Relaxed structures from a DFT study of Si3Ge (P-4m2) with As on 4.17% of the Si sites (1.5×10²¹ cm⁻³); ordered alloy, periodic array of neutral dopants, site beside 2 Si and 2 Ge, at the undoped r2SCAN lattice

They can include metastable forms, forms that only their symmetry keeps from distorting, and reference structures, such as a clean host or a free molecule. Many lattices were held, and may come from another functional.

A doped cell (Ge8Si23As), relaxed in r2SCAN on the undoped crystal's lattice:
{"group": "Fmm2", "cell": {"a": 15.542, "b": 15.542, "c": 10.985}, "sites": [["As", "4a", 0, 0, 0.7468], ["Ge", "8d", 0.1251, 0, 0.3746], ["Ge", "8d", 0.1297, 0, 0.8797], ["Ge", "16e", 0.1251, 0.2497, 0.3751], ["Si", "4a", 0, 0, 0.2467], ["Si", "8b", 0.25, 0.25, 0.2471], ["Si", "8c", 0, 0.1253, 0.1256], ["Si", "8c", 0, 0.1283, 0.6211], ["Si", "8c", 0, 0.2498, 0.2482], ["Si", "8d", 0.2492, 0, 0.245], ["Si", "16e", 0.1245, 0.1264, 0.004], ["Si", "16e", 0.1259, 0.1245, 0.5025], ["Si", "16e", 0.2498, 0.1253, 0.1249]]}

A doped cell (Ge8Si23As), relaxed in r2SCAN on the undoped crystal's lattice:
{"group": "I-42m", "cell": {"a": 10.99, "c": 10.985}, "sites": [["As", "2b", 0, 0, 0.5], ["Ge", "16j", 0.0016, 0.2506, 0.2494], ["Si", "2a", 0, 0, 0], ["Si", "4c", 0, 0.5, 0], ["Si", "8i", 0.1251, 0.1251, 0.1215], ["Si", "8i", 0.1287, 0.1287, 0.6256], ["Si", "8i", 0.2494, 0.2494, 0.9985], ["Si", "16j", 0.1246, 0.3749, 0.878]]}
